Relaxed structures from a DFT study of these cases:
- an N dangling bond (backed by three Ga) with O in place of the N near the interface of Al2O3 on GaN(0001)
- an N dangling bond (backed by three Ga) near the interface of Al2O3 on GaN(0001)

They can include metastable forms and reference structures, such as a clean host or a free molecule. Learned potentials proposed many of the starting structures, and made any amorphous part.

A periodic cell (Al52Ga75H3N74O80), relaxed in r2SCAN:
284
Lattice="11.4785 0 0 -0.4415 11.47 0 -0.3313 -0.3754 23.6772" pbc="T T T"
N 7.863 5.497 0.04
N 0.789 10.11 0.039
N 8.757 2.453 0.11
N 2.509 3.995 0.081
N 10.959 4.771 0.126
N 6.533 0.177 0.232
N 4.744 6.263 0.172
N 6.965 8.557 0.154
N 3.902 9.368 0.191
O 0.333 1.69 0.33
N 1.68 7.068 0.252
N 10.046 7.833 0.291
N 9.164 10.906 0.283
Ga 5.15 1.487 0.675
Ga 2.145 2.193 0.712
Ga 7.358 3.736 0.674
Ga 2.543 10.63 0.75
Ga 10.478 3.005 0.782
Ga 4.307 4.464 0.753
Ga 1.223 5.247 0.806
Ga 9.577 6.001 0.804
Ga 6.555 6.75 0.774
Ga 3.48 7.575 0.82
Ga 0.34 8.367 0.834
Ga 5.668 9.83 0.828
Ga 10.967 11.348 0.808
Ga 8.296 0.735 0.853
Ga 8.688 9.089 0.885
N 5.183 1.443 2.664
N 2.115 2.206 2.683
N 10.497 2.978 2.732
N 7.395 3.729 2.674
N 4.305 4.492 2.714
N 1.227 5.266 2.746
N 6.53 6.788 2.733
N 2.539 10.624 2.713
N 8.286 0.694 2.779
N 9.612 6.017 2.754
N 3.436 7.565 2.757
N 0.354 8.334 2.768
N 8.723 9.094 2.807
N 5.648 9.857 2.764
N 10.952 11.373 2.75
Ga 3.432 0.938 3.349
Ga 5.639 3.217 3.333
Ga 6.506 0.187 3.37
Ga 0.353 1.7 3.355
Ga 8.724 2.486 3.377
Ga 2.548 3.979 3.367
Ga 10.941 4.753 3.394
Ga 7.84 5.499 3.362
Ga 4.762 6.274 3.359
Ga 1.672 7.047 3.396
Ga 10.058 7.806 3.391
Ga 6.956 8.57 3.406
Ga 3.869 9.359 3.374
Ga 0.795 10.113 3.409
Ga 9.177 10.886 3.404
N 6.517 0.182 5.319
N 3.423 0.935 5.307
N 0.346 1.693 5.317
N 8.738 2.469 5.331
N 5.642 3.224 5.295
N 2.539 3.984 5.324
N 10.942 4.749 5.345
N 7.848 5.515 5.314
N 4.758 6.289 5.312
N 1.663 7.042 5.343
N 10.061 7.807 5.341
N 6.966 8.587 5.348
N 3.866 9.356 5.325
N 0.783 10.104 5.351
N 9.182 10.881 5.35
Ga 4.315 4.499 5.929
Ga 11.39 -0.083 5.994
Ga 8.286 0.68 5.967
Ga 5.185 1.447 5.952
Ga 2.102 2.2 5.976
Ga 10.508 2.961 5.981
Ga 7.405 3.737 5.956
Ga 1.224 5.26 5.992
Ga 9.609 6.023 5.969
Ga 6.529 6.794 5.952
Ga 3.431 7.566 5.954
Ga 0.343 8.32 5.991
Ga 8.745 9.091 5.978
Ga 5.634 9.869 5.962
Ga 2.544 10.628 5.978
N -0.076 -0.097 7.95
N 8.291 0.668 7.919
N 5.174 1.45 7.898
N 2.095 2.198 7.937
N 10.518 2.95 7.943
N 7.413 3.738 7.906
N 4.313 4.51 7.872
N 9.606 6.019 7.919
N 6.54 6.812 7.896
N 3.425 7.572 7.902
N 0.346 8.31 7.943
N 8.764 9.089 7.926
N 5.631 9.881 7.908
N 2.532 10.627 7.926
N 1.216 5.259 7.962
Ga 8.736 2.45 8.545
Ga 5.633 3.232 8.509
Ga 2.571 3.977 8.543
Ga 4.768 6.299 8.49
Ga 6.977 8.615 8.518
Ga 3.863 9.362 8.542
Ga 6.51 0.202 8.56
Ga 3.422 0.93 8.585
Ga 0.347 1.667 8.63
Ga 10.903 4.747 8.581
Ga 7.841 5.527 8.56
Ga 1.676 7.055 8.578
Ga 10.064 7.786 8.588
Ga 0.789 10.082 8.614
Ga 9.193 10.878 8.581
N 5.63 3.253 10.435
N 4.78 6.321 10.412
N 6.987 8.666 10.449
N 6.485 0.251 10.507
N 3.398 0.924 10.54
N 8.739 2.452 10.483
N 2.6 3.975 10.504
N 7.813 5.533 10.522
N 10.069 7.752 10.541
N 3.853 9.375 10.481
N 9.216 10.886 10.527
N 0.344 1.634 10.626
N 10.875 4.743 10.556
N 1.697 7.029 10.562
N 0.8 10.018 10.578
Ga 1.224 5.215 11.004
Ga 10.475 2.927 11.144
Ga 7.392 3.719 11.052
Ga 4.376 4.558 11.07
Ga 6.51 6.869 11.072
Ga 3.489 7.587 11.088
Ga 8.772 9.109 11.093
Ga 5.631 9.924 11.063
Ga 8.279 0.668 11.181
Ga 5.143 1.522 11.174
Ga 2.122 2.212 11.2
Ga 2.537 10.611 11.207
Ga 9.535 6.02 11.276
Ga 0.339 8.237 11.254
Ga -0.511 11.27 11.299
H 8.312 0.612 12.714
O 1.105 5.03 12.836
O 6.583 7.387 12.836
O 7.317 3.368 12.876
O 4.777 4.785 12.912
O 3.881 7.511 12.89
O 9.074 8.965 12.923
O 5.334 10.002 12.879
O 4.779 1.946 12.951
O 1.837 2.453 13.038
O 10.399 3.004 13.082
O 9.034 6.133 13.135
O -0.249 10.709 13.094
O 2.557 10.835 13.09
O 0.225 7.854 13.162
Al 5.606 3.316 13.745
Al 8.141 7.674 13.664
Al 0.516 3.589 13.79
Al 5.295 8.389 13.807
Al 8.731 2.905 13.885
Al 4.03 6.069 13.917
Al 0.84 6.38 13.937
Al 4.165 10.902 13.941
Al 10.57 9.202 14.071
Al 1.134 11.137 14.305
Al 2.858 2.4 14.51
O 8.656 1.334 14.752
O -0.285 5.237 14.829
O 2.429 6.201 14.759
Al 9.343 5.739 14.914
O 6.965 8.625 14.853
O 5.541 0.474 15.011
O 4.121 3.608 14.991
O 4.252 9.427 14.974
O 5.081 6.862 15.065
O 9.648 7.628 15.101
O 3.055 0.745 15.212
O 0.424 0.784 15.174
O 6.65 2.982 15.228
O 8.976 4.021 15.183
O 0.714 9.623 15.231
O 9.443 10.25 15.217
Al 10.15 0.506 15.367
O 1.372 3.145 15.352
Al 7.028 1.179 15.592
O 7.529 5.947 15.652
Al 7.96 9.645 15.942
Al 6.501 7.323 16.127
Al 7.46 4.227 16.287
Al 4.504 0.846 16.499
Al 2.426 6.501 16.506
Al 0.634 1.983 16.63
Al -0.153 5.08 16.635
O 7.254 11.097 16.56
Al 4.342 3.971 16.721
Al 4.074 9.167 16.664
O 10.332 1.456 16.834
O 2.595 8.223 16.847
O 0.747 6.521 16.894
Al 0.976 9.093 16.888
O 9.731 5.832 16.958
Al 9.618 7.616 17.02
O 7.968 8.276 17.082
O 6.15 1.446 17.209
O 3.817 2.374 17.275
O 5.919 4.532 17.366
O 3.226 5.221 17.413
O 5.329 8.062 17.354
O 10.765 8.908 17.433
O 0.006 3.567 17.503
O 3.981 10.76 17.464
O 8.502 3.826 17.771
Al 9.558 2.464 18.023
Al 7.147 0.371 18.081
O 1.516 1.395 18.112
O 1.554 9.855 18.471
Al 9.057 5.368 18.695
O 8.496 1.192 18.754
Al 3.295 2.323 18.96
O 9.691 7.229 19.003
Al 5.068 7.684 19.068
Al 10.266 9.311 19.113
Al 1.53 -0.02 19.202
Al 5.888 4.642 19.194
O 2.136 3.681 19.345
O 5.906 10.804 19.26
O -0.634 11.028 19.302
Al 0.309 3.482 19.383
O 10.704 4.97 19.439
Al 2.924 5.325 19.377
O 4.644 6.016 19.424
O 3.743 8.82 19.434
O 8.677 10.125 19.356
Al 4.091 10.661 19.365
O 10.563 2.209 19.497
O 1.67 6.647 19.462
O 3.398 0.611 19.6
Al 9.864 0.513 19.681
O 4.807 3.274 19.67
O 7.53 5.212 19.705
Al 1.937 8.452 19.655
Al -0.201 6.672 19.818
O 6.492 8.102 19.945
Al 7.111 9.695 19.875
O 0.108 8.508 20.079
O 1.587 -0.29 21.121
O 0.537 3.646 21.298
O 3.042 5.134 21.307
O 3.973 10.629 21.334
O 9.306 0.631 21.402
O 6.734 2.096 21.353
O 5.802 4.775 21.536
O 2.031 8.649 21.48
O 3.403 2.289 21.557
Al 5.236 2.943 21.551
O 8.961 3.861 21.581
Al 7.6 5.132 21.648
O 10.778 6.317 21.56
O 7.244 9.761 21.645
Al 3.153 0.462 21.674
O 8.017 6.922 21.729
O 10.025 9.265 21.746
O 4.825 7.644 21.752
Al 0.47 9.603 21.764
Al 8.355 2.134 21.896
Al 2.226 3.64 21.866
Al 10.607 4.516 21.919
Al 6.629 8.072 21.892
Al 4.473 5.897 21.986
Al 3.658 9.007 22.012
Al 9.626 7.528 22.142
Al 8.769 10.489 22.141
H 6.239 -0.228 22.888
H 1.347 6.718 22.909
N 3.068 0.517 23.654
N 5.259 2.865 23.653

A periodic cell (Al52Ga75H3N74O80, charge +2), relaxed in r2SCAN:
284
Lattice="11.4785 0 0 -0.4415 11.47 0 -0.3313 -0.3754 23.6772" pbc="T T T"
N 7.859 5.498 0.05
N 0.788 10.11 0.045
N 8.752 2.457 0.115
N 2.507 3.995 0.072
N 10.954 4.774 0.121
N 6.531 0.178 0.235
N 4.743 6.262 0.177
N 6.963 8.558 0.161
N 3.901 9.368 0.189
O 0.33 1.692 0.34
N 1.678 7.069 0.253
N 10.042 7.835 0.3
N 9.161 10.911 0.286
Ga 5.144 1.487 0.665
Ga 2.142 2.195 0.697
Ga 7.352 3.739 0.666
Ga 4.299 4.465 0.742
Ga 2.541 10.63 0.74
Ga 8.293 0.738 0.846
Ga 10.476 3.009 0.771
Ga 1.22 5.247 0.791
Ga 9.575 6.004 0.797
Ga 6.552 6.752 0.769
Ga 3.477 7.577 0.811
Ga 0.337 8.369 0.827
Ga 5.663 9.831 0.819
Ga 10.965 11.349 0.8
Ga 8.685 9.095 0.879
N 5.182 1.44 2.666
N 2.116 2.204 2.68
N 10.498 2.978 2.732
N 7.395 3.729 2.678
N 4.303 4.49 2.713
N 1.228 5.264 2.742
N 6.53 6.787 2.735
N 2.54 10.622 2.713
N 8.286 0.694 2.78
N 9.614 6.017 2.755
N 3.436 7.563 2.756
N 0.355 8.331 2.77
N 8.724 9.095 2.809
N 5.648 9.856 2.763
N 10.953 11.371 2.751
Ga 3.432 0.934 3.342
Ga 0.354 1.698 3.347
Ga 5.641 3.213 3.326
Ga 6.508 0.185 3.365
Ga 8.727 2.485 3.372
Ga 2.548 3.974 3.36
Ga 10.944 4.75 3.388
Ga 7.844 5.497 3.357
Ga 4.764 6.27 3.352
Ga 1.673 7.042 3.39
Ga 10.06 7.803 3.386
Ga 6.959 8.568 3.401
Ga 3.871 9.355 3.369
Ga 0.797 10.11 3.404
Ga 9.18 10.885 3.399
N 6.518 0.181 5.317
N 3.423 0.934 5.305
N 0.347 1.692 5.316
N 8.74 2.469 5.33
N 5.643 3.223 5.292
N 2.538 3.983 5.321
N 10.943 4.749 5.344
N 7.849 5.515 5.312
N 4.759 6.289 5.309
N 1.663 7.041 5.342
N 10.062 7.807 5.34
N 6.967 8.587 5.346
N 3.866 9.355 5.324
N 9.184 10.881 5.35
N 0.784 10.103 5.35
Ga 5.182 1.449 5.949
Ga 4.312 4.5 5.928
Ga 11.389 -0.08 5.995
Ga 8.286 0.683 5.966
Ga 2.099 2.201 5.977
Ga 10.508 2.963 5.982
Ga 7.404 3.739 5.955
Ga 1.222 5.261 5.994
Ga 9.609 6.026 5.971
Ga 6.528 6.796 5.952
Ga 3.429 7.567 5.953
Ga 0.341 8.321 5.993
Ga 8.744 9.094 5.978
Ga 5.632 9.871 5.96
Ga 2.542 10.629 5.978
N -0.069 -0.101 7.95
N 8.298 0.663 7.917
N 5.178 1.445 7.892
N 2.1 2.194 7.936
N 10.524 2.946 7.942
N 7.419 3.734 7.902
N 4.318 4.506 7.869
N 9.611 6.016 7.919
N 6.546 6.809 7.894
N 3.429 7.567 7.899
N 0.35 8.306 7.944
N 8.77 9.085 7.926
N 5.635 9.877 7.905
N 2.535 10.622 7.924
N 1.221 5.255 7.96
Ga 5.642 3.226 8.511
Ga 4.776 6.293 8.497
Ga 6.984 8.609 8.526
Ga 3.869 9.354 8.547
Ga 6.518 0.196 8.562
Ga 3.429 0.922 8.591
Ga 0.355 1.661 8.643
Ga 8.746 2.445 8.552
Ga 2.578 3.971 8.552
Ga 10.911 4.741 8.592
Ga 7.849 5.521 8.57
Ga 1.683 7.048 8.587
Ga 10.071 7.779 8.6
Ga 0.794 10.074 8.626
Ga 9.201 10.872 8.59
N 5.637 3.249 10.429
N 4.788 6.316 10.412
N 6.991 8.666 10.45
N 6.494 0.248 10.5
N 3.404 0.918 10.536
N 8.749 2.444 10.483
N 2.608 3.972 10.504
N 7.819 5.53 10.523
N 10.073 7.747 10.544
N 3.857 9.371 10.477
N 9.228 10.88 10.529
N 0.351 1.629 10.627
N 10.879 4.74 10.556
N 1.703 7.026 10.559
N 0.805 10.011 10.581
Ga 1.227 5.214 11.018
Ga 7.396 3.718 11.06
Ga 4.38 4.554 11.083
Ga 6.513 6.869 11.091
Ga 3.491 7.588 11.101
Ga 8.774 9.109 11.114
Ga 5.632 9.926 11.079
Ga 8.281 0.669 11.191
Ga 5.146 1.52 11.179
Ga 2.127 2.21 11.213
Ga 10.48 2.926 11.164
Ga 2.539 10.607 11.223
Ga 9.538 6.018 11.3
Ga 0.34 8.233 11.276
Ga -0.506 11.271 11.325
H 8.324 0.573 12.721
O 1.109 5.032 12.839
O 6.594 7.398 12.841
O 4.782 1.943 12.943
O 7.325 3.353 12.87
O 4.799 4.785 12.909
O 3.899 7.515 12.888
O 9.084 8.961 12.928
O 5.327 10.019 12.881
O 1.843 2.453 13.034
O 10.404 3.007 13.086
O 9.043 6.13 13.14
O -0.243 10.709 13.103
O 2.553 10.822 13.087
O 0.232 7.845 13.159
Al 8.15 7.674 13.687
Al 5.614 3.307 13.754
Al 0.522 3.596 13.805
Al 5.304 8.408 13.823
Al 8.732 2.91 13.902
Al 4.055 6.073 13.918
Al 0.857 6.382 13.952
Al 4.154 10.926 13.96
Al 10.575 9.198 14.098
Al 1.141 11.117 14.331
Al 2.866 2.385 14.508
O 8.672 1.329 14.743
O 2.455 6.192 14.749
O -0.264 5.231 14.838
Al 9.361 5.741 14.929
O 6.97 8.638 14.856
O 5.562 0.488 15.01
O 4.135 3.595 14.982
O 4.261 9.443 14.979
O 5.092 6.873 15.068
O 9.647 7.634 15.1
O 3.088 0.718 15.186
O 0.448 0.766 15.212
O 6.674 2.985 15.219
O 8.982 4.03 15.188
O 0.709 9.586 15.228
O 9.449 10.26 15.223
O 1.392 3.131 15.344
Al 10.167 0.516 15.384
Al 7.048 1.182 15.598
O 7.542 5.962 15.655
Al 7.965 9.658 15.948
Al 6.509 7.335 16.138
Al 7.461 4.239 16.284
Al 4.527 0.852 16.503
Al 2.461 6.521 16.49
Al 0.647 2.014 16.646
Al -0.116 5.133 16.648
O 7.265 11.11 16.57
Al 4.332 3.971 16.714
Al 4.094 9.186 16.671
O 10.336 1.526 16.819
O 0.756 6.625 16.817
O 2.635 8.229 16.848
Al 0.969 9.009 16.881
O 9.753 5.842 16.962
Al 9.606 7.623 17.034
O 7.964 8.287 17.087
O 6.163 1.462 17.211
O 3.813 2.372 17.262
O 5.911 4.54 17.349
O 3.205 5.215 17.408
O 5.34 8.073 17.361
O 10.747 8.915 17.434
O 0.092 3.628 17.511
O 3.997 10.774 17.474
O 8.498 3.844 17.772
Al 9.52 2.465 18.034
Al 7.14 0.374 18.088
O 1.532 1.414 18.13
O 1.544 9.833 18.46
Al 9.056 5.376 18.702
O 8.492 1.189 18.765
Al 3.272 2.312 18.943
O 9.681 7.224 19.01
Al 5.069 7.688 19.071
Al 10.274 9.334 19.108
Al 1.539 -0.032 19.189
Al 5.881 4.642 19.174
O 5.91 10.806 19.27
O -0.629 11.047 19.288
Al 0.313 3.491 19.38
O 2.146 3.681 19.381
Al 2.917 5.332 19.376
O 4.639 6.018 19.419
O 1.65 6.648 19.442
O 8.687 10.132 19.385
Al 4.099 10.662 19.374
O 10.557 2.226 19.48
O 10.693 4.972 19.465
O 3.744 8.822 19.453
O 3.397 0.606 19.606
Al 9.872 0.525 19.689
O 4.809 3.27 19.659
O 7.518 5.214 19.704
Al 1.933 8.453 19.654
Al -0.215 6.681 19.834
Al 7.115 9.696 19.88
O 6.493 8.104 19.953
O 0.097 8.517 20.087
O 1.587 -0.299 21.119
O 0.528 3.638 21.304
O 3.032 5.152 21.312
O 3.977 10.631 21.345
O 9.314 0.643 21.411
O 6.725 2.084 21.367
Al 5.229 2.942 21.522
O 5.795 4.769 21.548
O 2.026 8.637 21.484
O 3.41 2.289 21.566
O 8.949 3.863 21.585
Al 7.59 5.133 21.63
O 10.778 6.325 21.576
Al 3.153 0.462 21.66
O 8.013 6.919 21.739
O 7.241 9.763 21.655
Al 2.225 3.641 21.837
O 4.828 7.642 21.762
O 10.026 9.269 21.767
Al 0.467 9.598 21.758
Al 8.35 2.137 21.893
Al 10.599 4.519 21.9
Al 6.627 8.073 21.886
Al 4.472 5.897 21.981
Al 3.656 9.004 21.998
Al 9.62 7.533 22.143
Al 8.769 10.493 22.134
H 6.235 -0.226 22.889
H 1.345 6.721 22.909
N 3.066 0.516 23.656
N 5.258 2.864 23.663

A periodic cell (Al52Ga75H3N74O80, charge +1, net moment 1 μB), relaxed in r2SCAN:
284
Lattice="11.4785 0 0 -0.4415 11.47 0 -0.3313 -0.3754 23.6772" pbc="T T T"
N 7.86 5.496 0.043
N 0.788 10.109 0.04
N 8.754 2.454 0.111
N 2.507 3.995 0.076
N 10.956 4.771 0.123
N 6.531 0.177 0.232
N 4.742 6.262 0.173
N 6.963 8.557 0.156
N 3.9 9.367 0.189
O 0.331 1.69 0.335
N 1.678 7.068 0.252
N 10.043 7.833 0.294
N 9.162 10.907 0.283
Ga 5.146 1.486 0.667
Ga 2.143 2.194 0.702
Ga 7.354 3.736 0.667
Ga 4.303 4.463 0.745
Ga 2.541 10.629 0.742
Ga 8.294 0.735 0.847
Ga 10.476 3.006 0.774
Ga 1.221 5.246 0.796
Ga 9.575 6.001 0.798
Ga 6.553 6.75 0.768
Ga 3.478 7.575 0.813
Ga 0.338 8.367 0.828
Ga 5.665 9.83 0.821
Ga 10.965 11.347 0.802
Ga 8.686 9.091 0.88
N 5.182 1.441 2.664
N 2.115 2.204 2.68
N 10.497 2.978 2.73
N 7.394 3.728 2.675
N 4.303 4.49 2.713
N 1.226 5.265 2.743
N 6.529 6.787 2.733
N 2.538 10.623 2.712
N 10.951 11.371 2.749
N 8.285 0.693 2.778
N 9.612 6.016 2.753
N 3.435 7.563 2.755
N 0.353 8.332 2.767
N 8.722 9.094 2.807
N 5.647 9.856 2.762
Ga 3.431 0.936 3.343
Ga 0.352 1.698 3.347
Ga 5.639 3.214 3.327
Ga 6.506 0.186 3.364
Ga 8.724 2.485 3.371
Ga 2.547 3.977 3.36
Ga 10.941 4.751 3.388
Ga 7.84 5.497 3.356
Ga 4.762 6.272 3.353
Ga 1.671 7.044 3.39
Ga 10.058 7.804 3.385
Ga 6.956 8.568 3.4
Ga 3.868 9.356 3.369
Ga 0.795 10.111 3.403
Ga 9.177 10.885 3.398
N 6.516 0.181 5.316
N 3.422 0.934 5.304
N 0.345 1.692 5.314
N 8.738 2.469 5.329
N 5.641 3.223 5.292
N 2.537 3.983 5.321
N 10.941 4.749 5.343
N 7.847 5.515 5.311
N 4.757 6.289 5.309
N 1.661 7.041 5.341
N 10.06 7.807 5.339
N 6.965 8.587 5.345
N 3.865 9.355 5.322
N 0.782 10.104 5.348
N 9.182 10.881 5.348
Ga 5.182 1.448 5.948
Ga 4.311 4.499 5.926
Ga 6.527 6.795 5.95
Ga 11.388 -0.082 5.993
Ga 8.284 0.682 5.964
Ga 2.099 2.2 5.974
Ga 10.507 2.962 5.98
Ga 7.403 3.738 5.953
Ga 1.221 5.261 5.991
Ga 9.607 6.024 5.968
Ga 3.428 7.566 5.951
Ga 0.34 8.32 5.99
Ga 8.742 9.092 5.975
Ga 5.631 9.87 5.959
Ga 2.541 10.628 5.976
N -0.074 -0.099 7.947
N 8.293 0.665 7.915
N 5.175 1.447 7.893
N 2.096 2.196 7.935
N 10.519 2.948 7.94
N 7.415 3.736 7.902
N 4.314 4.508 7.869
N 9.607 6.017 7.917
N 6.541 6.811 7.893
N 3.425 7.569 7.898
N 0.346 8.308 7.941
N 8.765 9.087 7.924
N 5.631 9.879 7.904
N 2.532 10.625 7.923
N 1.217 5.256 7.959
Ga 8.74 2.447 8.547
Ga 5.637 3.229 8.508
Ga 2.573 3.974 8.547
Ga 4.77 6.295 8.492
Ga 6.979 8.612 8.521
Ga 3.865 9.357 8.543
Ga 6.513 0.199 8.56
Ga 3.424 0.926 8.587
Ga 0.35 1.663 8.636
Ga 10.905 4.743 8.586
Ga 7.844 5.524 8.564
Ga 1.678 7.051 8.582
Ga 10.066 7.782 8.593
Ga 0.79 10.077 8.619
Ga 9.196 10.874 8.584
N 5.632 3.251 10.43
N 4.782 6.319 10.41
N 6.987 8.666 10.447
N 6.488 0.249 10.502
N 3.4 0.921 10.536
N 8.742 2.448 10.481
N 2.602 3.973 10.502
N 7.814 5.532 10.521
N 10.069 7.75 10.541
N 3.853 9.373 10.477
N 9.22 10.883 10.526
N 0.346 1.631 10.625
N 10.876 4.741 10.555
N 1.698 7.027 10.559
N 0.801 10.014 10.577
Ga 1.224 5.214 11.01
Ga 7.392 3.718 11.055
Ga 4.376 4.556 11.076
Ga 6.509 6.869 11.081
Ga 3.488 7.587 11.093
Ga 8.771 9.109 11.102
Ga 5.629 9.925 11.07
Ga 8.279 0.668 11.186
Ga 5.143 1.521 11.175
Ga 2.123 2.211 11.206
Ga 10.476 2.927 11.153
Ga 2.536 10.609 11.214
Ga 9.535 6.019 11.287
Ga 0.337 8.235 11.264
Ga -0.511 11.27 11.31
H 8.314 0.594 12.717
O 1.106 5.031 12.836
O 6.587 7.393 12.837
O 4.779 1.944 12.944
O 7.319 3.361 12.871
O 4.786 4.785 12.909
O 3.888 7.514 12.887
O 9.077 8.962 12.923
O 5.328 10.011 12.878
O 1.838 2.453 13.034
O 10.399 3.005 13.082
O 9.037 6.131 13.135
O -0.247 10.708 13.097
O 2.553 10.828 13.086
O 0.227 7.849 13.158
Al 5.608 3.311 13.749
Al 8.144 7.674 13.674
Al 0.517 3.593 13.797
Al 5.298 8.399 13.814
Al 8.729 2.907 13.893
Al 4.041 6.071 13.916
Al 0.847 6.381 13.943
Al 4.157 10.914 13.95
Al 10.571 9.2 14.083
Al 1.136 11.127 14.315
Al 2.86 2.392 14.508
O 8.663 1.331 14.746
O -0.277 5.232 14.831
O 2.441 6.196 14.753
Al 9.35 5.739 14.919
O 6.966 8.632 14.853
O 5.551 0.481 15.009
O 4.127 3.601 14.985
O 4.254 9.435 14.975
O 5.085 6.868 15.064
O 9.647 7.631 15.098
O 3.071 0.729 15.196
O 0.435 0.774 15.192
O 6.661 2.982 15.222
O 8.978 4.025 15.183
O 0.71 9.604 15.227
O 9.445 10.254 15.219
O 1.381 3.137 15.346
Al 10.157 0.51 15.375
Al 7.037 1.18 15.594
O 7.533 5.954 15.65
Al 7.961 9.651 15.944
Al 6.504 7.329 16.131
Al 7.46 4.232 16.284
Al 4.515 0.848 16.5
Al 2.441 6.51 16.497
Al 0.639 1.997 16.637
Al -0.138 5.104 16.64
O 7.259 11.103 16.564
Al 4.336 3.971 16.716
Al 4.082 9.176 16.666
O 10.333 1.49 16.826
O 2.612 8.226 16.845
O 0.748 6.571 16.852
Al 0.972 9.054 16.883
O 9.739 5.836 16.957
Al 9.612 7.619 17.025
O 7.965 8.28 17.082
O 6.155 1.454 17.209
O 3.814 2.372 17.266
O 5.914 4.535 17.356
O 3.215 5.217 17.409
O 5.333 8.067 17.356
O 10.755 8.912 17.432
O 0.046 3.595 17.505
O 3.988 10.767 17.467
O 8.499 3.835 17.77
Al 9.538 2.464 18.028
Al 7.142 0.372 18.084
O 1.523 1.404 18.12
O 1.549 9.845 18.464
Al 9.055 5.371 18.697
O 8.493 1.19 18.758
Al 3.282 2.317 18.95
O 9.686 7.226 19.004
Al 5.068 7.685 19.068
Al 10.268 9.322 19.11
Al 1.534 -0.026 19.195
Al 5.884 4.641 19.183
O 5.907 10.805 19.264
O -0.633 11.037 19.294
Al 0.31 3.486 19.38
O 2.139 3.681 19.36
O 10.698 4.971 19.448
Al 2.92 5.327 19.375
O 4.641 6.016 19.419
O 1.66 6.647 19.45
O 3.743 8.82 19.441
O 8.681 10.128 19.368
Al 4.094 10.661 19.368
O 10.559 2.217 19.488
O 3.397 0.608 19.602
Al 9.867 0.519 19.684
O 4.806 3.272 19.663
O 7.524 5.213 19.703
Al 1.935 8.452 19.652
Al -0.208 6.676 19.824
O 6.492 8.103 19.947
Al 7.112 9.695 19.876
O 0.102 8.512 20.081
O 1.586 -0.295 21.119
O 0.532 3.643 21.299
O 3.036 5.142 21.308
O 3.975 10.629 21.338
O 9.309 0.636 21.405
O 6.73 2.09 21.356
Al 5.232 2.942 21.536
O 5.798 4.772 21.54
O 2.028 8.642 21.48
O 3.406 2.288 21.56
O 8.955 3.862 21.581
Al 7.594 5.132 21.638
O 10.777 6.32 21.566
O 7.242 9.761 21.649
Al 3.152 0.462 21.665
O 8.014 6.92 21.732
O 4.825 7.643 21.755
O 10.025 9.266 21.755
Al 0.468 9.6 21.759
Al 8.352 2.135 21.893
Al 2.225 3.64 21.852
Al 10.603 4.516 21.909
Al 6.627 8.072 21.888
Al 4.472 5.897 21.983
Al 3.656 9.005 22.005
Al 9.622 7.529 22.141
Al 8.768 10.49 22.136
H 6.236 -0.229 22.887
H 1.345 6.719 22.908
N 3.066 0.516 23.654
N 5.257 2.864 23.656
